Relaxed structures from a DFT study of interstitial H near the interface of SiO2 on the polar faces of GaN

They can include metastable forms and reference structures, such as a clean host or a free molecule. Learned potentials proposed many of the starting structures, and made any amorphous part.

A periodic cell (Ga158H13N150O146Si66, charge -1), relaxed in HSE06:
533
Lattice="11.0371 11.4701 0 -11.9201 11.4701 0 0.483 -0.349 25.1699" pbc="T T T"
N -9.173 8.864 0.436
N 2.305 8.858 0.446
N -3.018 7.215 0.514
N -3.463 18.693 0.498
N -6.886 11.125 0.615
N 4.593 11.127 0.617
N -2.096 4.194 0.709
N 3.227 5.741 0.723
N 0.123 6.49 0.73
N -6.067 8.022 0.695
N 5.407 8.021 0.69
N -2.54 15.663 0.682
N -5.672 16.36 0.738
N 2.785 17.208 0.71
N -0.319 17.962 0.705
N -0.768 9.573 0.831
N 7.721 10.372 0.846
N 0.571 14.946 0.842
N 5.807 16.36 0.75
N -1.209 21.051 0.819
N -1.166 1.198 0.917
N 1.012 3.477 0.862
N -3.759 10.364 0.851
N -10.029 11.94 0.856
N 1.448 11.942 0.853
N -1.603 12.667 0.899
N -4.731 13.405 0.894
N 6.755 13.408 0.909
N -7.808 14.2 0.976
N 3.667 14.202 0.975
Ga -7.407 9.359 1.227
Ga 4.073 9.36 1.229
Ga -1.662 19.22 1.245
Ga -3.465 5.443 1.271
Ga 1.886 7.071 1.276
Ga -1.221 7.746 1.263
Ga -4.28 8.558 1.332
Ga 7.193 8.565 1.318
Ga -10.452 10.097 1.328
Ga 1.03 10.101 1.324
Ga -0.797 16.218 1.349
Ga -3.905 16.915 1.254
Ga 1.444 18.543 1.255
Ga -2.502 2.442 1.448
Ga 2.766 4.004 1.446
Ga -0.354 4.748 1.374
Ga 5.004 6.21 1.38
Ga -5.163 11.596 1.396
Ga 6.316 11.596 1.398
Ga -8.201 12.364 1.369
Ga 3.275 12.365 1.368
Ga -2.947 13.908 1.419
Ga 2.316 15.476 1.444
Ga 4.554 17.681 1.375
Ga 0.564 1.711 1.51
Ga -2.023 10.901 1.496
Ga 9.456 10.895 1.504
Ga 0.12 13.188 1.506
Ga -6.038 14.672 1.535
Ga 5.434 14.667 1.534
N -1.227 7.781 3.248
N -7.388 9.327 3.221
N 4.085 9.329 3.223
N -3.862 16.975 3.229
N 1.471 18.53 3.222
N -1.671 19.254 3.218
N -0.332 4.73 3.327
N -3.42 5.502 3.258
N -6.492 6.264 3.312
N 4.991 6.262 3.317
N 1.9 7.054 3.255
N -4.289 8.542 3.281
N 7.172 8.56 3.254
N 1.018 10.081 3.283
N -5.172 11.596 3.349
N -8.244 12.369 3.342
N 3.231 12.371 3.34
N -0.778 16.202 3.293
N 0.573 21.545 3.286
N 0.581 1.683 3.427
N 2.767 3.986 3.376
N -2.063 10.85 3.415
N 9.417 10.847 3.423
N 6.305 11.603 3.351
N 0.136 13.163 3.423
N -2.976 13.897 3.358
N 8.508 13.914 3.397
N -6.05 14.676 3.444
N 5.42 14.672 3.444
N 2.314 15.459 3.373
Ga 0.122 6.529 3.908
Ga -2.973 7.267 3.939
Ga -6.068 8.057 3.924
Ga 5.412 8.059 3.923
Ga -9.133 8.821 3.93
Ga 2.345 8.826 3.934
Ga -0.739 9.548 3.948
Ga -2.551 15.704 3.93
Ga 2.77 17.251 3.948
Ga -0.314 18.003 3.876
Ga -3.426 18.75 3.904
Ga -1.192 1.17 4.032
Ga 1.001 3.479 4.003
Ga -2.104 4.246 3.968
Ga -5.166 5.007 3.983
Ga 3.224 5.778 3.955
Ga -3.844 10.323 3.972
Ga 7.631 10.323 3.974
Ga -6.937 11.086 3.966
Ga 4.539 11.089 3.966
Ga -10.013 11.848 3.974
Ga 1.461 11.861 3.971
Ga -1.638 12.649 4.022
Ga -4.729 13.379 4.01
Ga 6.744 13.381 4.015
Ga -7.831 14.16 4.011
Ga 3.631 14.164 4.009
Ga 0.538 14.967 4.018
Ga -5.585 16.482 4.003
Ga -1.186 20.998 3.97
N -2.568 15.638 5.84
N -0.248 18.013 5.805
N -3.477 18.811 5.82
N 1 3.463 5.932
N -2.106 4.246 5.916
N -5.17 5.007 5.927
N 3.237 5.767 5.898
N 0.13 6.522 5.879
N -2.972 7.277 5.9
N -6.052 8.053 5.895
N 5.404 8.061 5.892
N -9.119 8.839 5.89
N 2.342 8.834 5.894
N -0.733 9.553 5.899
N -3.845 10.322 5.926
N 7.626 10.346 5.925
N -6.935 11.091 5.926
N 4.538 11.098 5.927
N -10.029 11.848 5.924
N 1.445 11.862 5.922
N -4.757 13.376 5.943
N 6.727 13.397 5.948
N 0.524 14.963 5.944
N -5.574 16.489 5.944
N 2.8 17.235 5.892
N -1.185 20.989 5.918
N -1.634 12.618 5.967
N 9.843 12.629 5.975
N -7.836 14.17 5.957
N 3.626 14.173 5.956
Ga -0.329 4.731 6.53
Ga 1.912 7.04 6.503
Ga -1.207 7.789 6.535
Ga 7.172 8.563 6.549
Ga -2.064 10.817 6.543
Ga 9.419 10.797 6.545
Ga -2.986 13.908 6.522
Ga 8.497 13.92 6.536
Ga 1.472 18.514 6.487
Ga 0.593 1.669 6.566
Ga 2.756 3.998 6.555
Ga -3.424 5.509 6.59
Ga 5.01 6.269 6.57
Ga -4.291 8.548 6.566
Ga -7.368 9.314 6.571
Ga 4.104 9.316 6.571
Ga 1.01 10.089 6.57
Ga -5.169 11.599 6.565
Ga 6.309 11.609 6.567
Ga -8.27 12.367 6.553
Ga 3.201 12.372 6.553
Ga 0.143 13.169 6.564
Ga -6.044 14.709 6.555
Ga 5.408 14.695 6.553
Ga 2.282 15.476 6.554
Ga -0.857 16.279 6.558
Ga -3.746 17.019 6.615
Ga 4.543 17.744 6.569
Ga -1.685 19.148 6.567
Ga 0.556 21.536 6.571
H -2.1 17.494 7.245
N 1.923 7.043 8.43
N 1.477 18.513 8.423
N 0.606 1.67 8.523
N 2.716 4.01 8.497
N -0.34 4.715 8.473
N 4.979 6.271 8.536
N -1.219 7.796 8.489
N -4.282 8.555 8.532
N 7.198 8.555 8.524
N -7.353 9.312 8.549
N 4.125 9.313 8.548
N 1.014 10.086 8.546
N -2.045 10.809 8.494
N 9.431 10.824 8.497
N -5.156 11.606 8.522
N 6.322 11.609 8.523
N -8.277 12.372 8.505
N 3.201 12.369 8.505
N 0.169 13.127 8.524
N -2.999 13.925 8.457
N 8.478 13.929 8.463
N -6.082 14.694 8.504
N 5.405 14.699 8.501
N 2.286 15.476 8.497
N -0.744 16.147 8.528
N 4.546 17.742 8.532
N -3.448 5.51 8.554
N -10.458 10.101 8.55
N -3.931 16.967 8.61
N -1.647 19.322 8.551
Ga 0.157 6.519 8.996
Ga -1.652 12.648 9.007
Ga 9.824 12.647 9.009
Ga -0.302 17.985 8.998
Ga -2.109 4.222 9.124
Ga 2.332 8.792 9.133
Ga -6.933 11.132 9.116
Ga 4.547 11.131 9.115
Ga -4.753 13.422 9.121
Ga 6.723 13.417 9.124
Ga -7.87 14.197 9.056
Ga 3.611 14.197 9.054
Ga -2.545 15.702 9.125
Ga 1.882 20.26 9.131
Ga 0.976 3.46 9.18
Ga 3.212 5.773 9.171
Ga -2.97 7.283 9.193
Ga -6.02 8.023 9.197
Ga 5.467 8.02 9.194
Ga -0.732 9.543 9.199
Ga -3.806 10.341 9.159
Ga 7.676 10.335 9.157
Ga -10.011 11.867 9.219
Ga 1.464 11.859 9.217
Ga 0.552 14.913 9.199
Ga 5.819 16.455 9.235
Ga 2.764 17.243 9.166
Ga -3.401 18.746 9.193
Ga -1.167 21.04 9.219
Ga -5.672 16.45 9.252
N 0.218 6.52 10.863
N -1.684 12.652 10.886
N 9.79 12.658 10.888
N -7.935 14.227 10.942
N 3.548 14.225 10.94
N -0.217 17.99 10.871
N -2.125 4.208 11.063
N 3.223 5.765 11.098
N 2.372 8.798 11.083
N -3.738 10.367 11.108
N 7.74 10.369 11.11
N -6.945 11.149 11.101
N 4.534 11.147 11.1
N -4.796 13.425 11.073
N 6.683 13.426 11.073
N -2.563 15.671 11.072
N 2.785 17.237 11.091
N 1.928 20.272 11.083
N 0.895 3.431 11.203
N -2.972 7.27 11.173
N 5.485 8.048 11.22
N -5.995 8.05 11.22
N -0.688 9.484 11.241
N 0.467 14.889 11.231
N -3.412 18.742 11.184
N -9.991 11.878 11.281
N 1.488 11.869 11.278
N -5.715 16.421 11.273
N 5.773 16.425 11.251
N -1.126 20.971 11.266
Ga -7.354 9.339 11.451
Ga 4.129 9.335 11.45
Ga -0.378 4.842 11.596
Ga -0.814 16.308 11.597
Ga -1.572 19.074 11.647
Ga 0.434 1.575 11.69
Ga -1.133 7.598 11.655
Ga -1.94 10.908 11.663
Ga 9.537 10.913 11.672
Ga -5.122 11.63 11.687
Ga 6.357 11.628 11.685
Ga -8.176 12.515 11.72
Ga 3.302 12.513 11.716
Ga -0.004 13.041 11.693
Ga -2.998 13.885 11.654
Ga 8.479 13.886 11.653
Ga -6.203 14.587 11.719
Ga 5.276 14.587 11.714
Ga 2.715 3.997 11.78
Ga -3.462 5.449 11.765
Ga 1.892 6.999 11.773
Ga 2.281 15.469 11.786
Ga -3.902 16.917 11.764
Ga 1.451 18.469 11.774
Ga -4.211 8.622 11.876
Ga 7.272 8.619 11.878
Ga 1.096 10.03 11.912
Ga 0.656 21.506 11.918
Ga 4.909 6.267 11.959
Ga 4.466 17.738 11.95
O -0.851 6.039 13.053
O -1.284 17.496 13.059
O -0.965 11.79 13.174
O 10.52 11.82 13.178
O -7.046 13.522 13.204
O 4.434 13.528 13.202
H 2.719 3.931 13.311
H 1.671 6.942 13.287
H 2.331 15.427 13.316
H 1.252 18.413 13.291
O -5.271 11.319 13.431
O 6.207 11.335 13.432
O -2.972 13.458 13.418
O 8.509 13.482 13.421
O -3.292 5.305 13.556
O -3.735 16.774 13.558
O -4.08 8.953 13.668
O 7.39 8.962 13.67
O -9.99 9.77 13.663
O 1.479 9.763 13.659
O 4.772 6.396 13.786
O 4.342 17.855 13.78
Si -1.875 5.58 14.24
Si -2.093 12.396 14.239
Si 9.384 12.414 14.24
Si -2.314 17.042 14.237
Si -4.405 10.37 14.387
Si 7.071 10.38 14.386
O -2.981 11.126 14.739
O 8.498 11.138 14.727
Si -6.97 13.89 14.806
Si 4.506 13.894 14.804
O -5.871 15.099 14.887
O 5.609 15.099 14.888
O 2.713 19.539 14.937
O -1.337 4.262 14.979
O 3.13 8.063 14.95
Si -9.094 9.488 14.952
Si 2.374 9.488 14.951
O -7.931 10.628 14.98
O 3.546 10.62 14.972
O -1.791 15.718 14.98
Si 3.916 6.664 15.125
Si 3.484 18.133 15.117
O 2.81 5.472 15.32
O -1.867 6.827 15.275
O -8.419 14.374 15.333
O 3.058 14.381 15.331
O 2.37 16.949 15.318
O -2.306 18.288 15.274
O -0.904 1.686 15.464
O -1.333 13.146 15.453
O 0.974 3.494 15.693
O -5.369 10.248 15.699
O 6.109 10.259 15.699
O -6.502 12.665 15.737
O 4.965 12.666 15.736
O 0.531 14.97 15.686
Si -0.592 3.205 15.939
Si 2.486 4.013 15.93
Si -1.034 14.667 15.933
Si 2.042 15.489 15.926
O -4.111 5.825 16.038
Si -6.735 11.076 15.978
Si 4.737 11.077 15.975
O -4.557 17.297 16.039
Si -5.148 15.771 16.172
Si 6.332 15.77 16.174
O 1.509 9.583 16.3
O 1.079 21.034 16.302
Si -2.965 6.929 16.442
Si -3.405 18.398 16.437
O -6.693 6.759 16.532
O 4.778 6.762 16.538
O -3.301 8.503 16.676
O 8.182 8.503 16.667
O -4.023 14.754 16.714
O 7.459 14.754 16.712
O -0.997 9.859 16.861
O -1.431 21.324 16.857
O -6.297 15.898 17.312
O 5.186 15.897 17.315
O -1.134 3.339 17.478
O 2.622 4.106 17.514
Si -2.471 9.637 17.498
Si 0.476 9.587 17.509
Si 9.013 9.635 17.491
O -7.219 10.799 17.495
O 4.248 10.797 17.49
O -1.575 14.795 17.473
O 2.177 15.582 17.51
Si 0.042 21.051 17.508
O -3.385 10.956 17.695
O 8.104 10.958 17.686
Si 5.268 5.919 17.855
O -2.367 6.448 17.865
Si 4.828 17.39 17.853
O -2.81 17.92 17.862
Si -2.662 3.191 18.052
Si -3.103 14.659 18.051
O 0.521 8.16 18.297
O 0.084 19.629 18.304
O -10.586 10.788 18.525
O 0.887 10.788 18.532
O -4.879 6.416 18.687
O 6.598 6.413 18.689
O -3.352 13.277 18.829
O 8.127 13.276 18.826
Si 2.744 4.854 18.919
O 4.061 5.804 18.918
Si 2.304 16.325 18.917
O 3.62 17.276 18.915
O -2.105 9.194 19.017
O 9.374 9.191 19.011
Si -7.039 11.282 19.027
Si 4.438 11.278 19.022
Si -3.914 11.777 19.003
Si 7.566 11.774 18.994
O -3.124 4.348 19.097
Si -3.346 5.956 19.061
O -3.561 15.819 19.095
Si -3.787 17.426 19.058
O 1.456 5.792 19.2
O -5.501 11.736 19.173
O 5.979 11.729 19.157
O 1.017 17.261 19.206
O -7.931 12.616 19.274
O 3.551 12.612 19.277
Si 0.986 7.29 19.587
Si 0.549 18.76 19.593
O 2.462 15.11 19.948
O 2.897 3.642 19.954
O -7.457 10.038 20.004
O 4.024 10.034 20.003
Si -10.73 11.319 20.055
Si 0.749 11.32 20.062
O 2.265 8.034 20.231
O 1.828 19.502 20.238
O 1.648 1.385 20.279
O -3.325 11.076 20.346
O 8.151 11.073 20.338
O 1.209 12.856 20.282
Si -8.794 13.555 20.283
Si 2.688 13.555 20.284
O -2.879 6.614 20.449
Si -2.046 10.099 20.366
Si 9.432 10.099 20.357
O -3.32 18.086 20.446
O -0.784 11.094 20.493
O 10.693 11.097 20.48
O -0.252 7.129 20.642
O -0.691 18.597 20.644
Si -8.611 9.362 20.937
Si 2.868 9.359 20.935
O -9.805 10.444 21.039
O 1.678 10.446 21.043
Si -1.712 7.356 21.293
Si -2.154 18.829 21.29
O -2 8.941 21.474
O -2.438 20.414 21.468
O -7.958 13.65 21.657
O 3.524 13.653 21.658
O -6.575 11.509 22.355
O 4.907 11.512 22.354
O -8.233 8.925 22.459
O 3.242 8.912 22.455
O -1.83 6.755 22.816
Si -7.093 12.949 22.808
Si 4.39 12.952 22.809
O -2.276 18.232 22.813
O -5.747 8.963 23.421
O 5.718 8.966 23.423
O 4.933 4.498 23.497
O 1.138 7.647 23.525
O 4.497 15.969 23.489
O -0.862 16.083 23.526
O 0.698 19.122 23.512
O -1.681 2.243 23.622
O -3.109 4.418 23.646
O -0.418 4.61 23.553
O 2.338 5.042 23.571
O -5.885 13.721 23.567
O -2.112 13.709 23.599
O 5.598 13.723 23.571
O -3.556 15.876 23.619
O 1.901 16.519 23.552
O 1.123 1.185 23.75
O -4.501 6.571 23.663
O 6.973 6.578 23.654
O 0.686 12.642 23.73
O 4.27 6.921 23.813
O -3.157 8.64 23.837
Si 2.309 8.695 23.787
O 8.313 8.653 23.825
Ga -5.876 10.702 23.796
O -1.571 10.654 23.834
Ga 5.602 10.705 23.797
O 9.906 10.664 23.829
O -4.132 11.222 23.815
O 7.344 11.232 23.816
O 3.838 18.391 23.812
Si 1.862 20.174 23.783
Ga 0.778 5.899 23.943
Si -2.949 7.055 23.945
O -9.809 10.208 23.87
O 1.681 10.201 23.876
Ga 0.336 17.37 23.923
Si -3.396 18.539 23.937
O -8.226 12.524 23.953
O 3.257 12.523 23.953
Si -2.123 15.246 24.032
Ga -5.314 15.479 23.964
Ga 6.166 15.481 23.971
Ga -0.621 0.899 24.116
Si -1.68 3.778 24.058
Si 3.785 5.389 24.098
Si -5.739 7.564 24.098
Si 5.733 7.564 24.096
Ga -1.058 12.364 24.1
Si 3.347 16.859 24.088
Si -3.033 10.171 24.256
Si 8.444 10.181 24.252
Si 1.882 11.75 24.267
Si -9.601 11.753 24.271
H 1.505 3.071 25.011
H -0.34 9.344 24.986
H -4.292 13.019 25.041
H 1.071 14.535 24.991
H -0.779 20.832 24.976
H 7.209 13.024 25.055
H -7.246 13.866 25.132
H 4.225 13.867 25.131
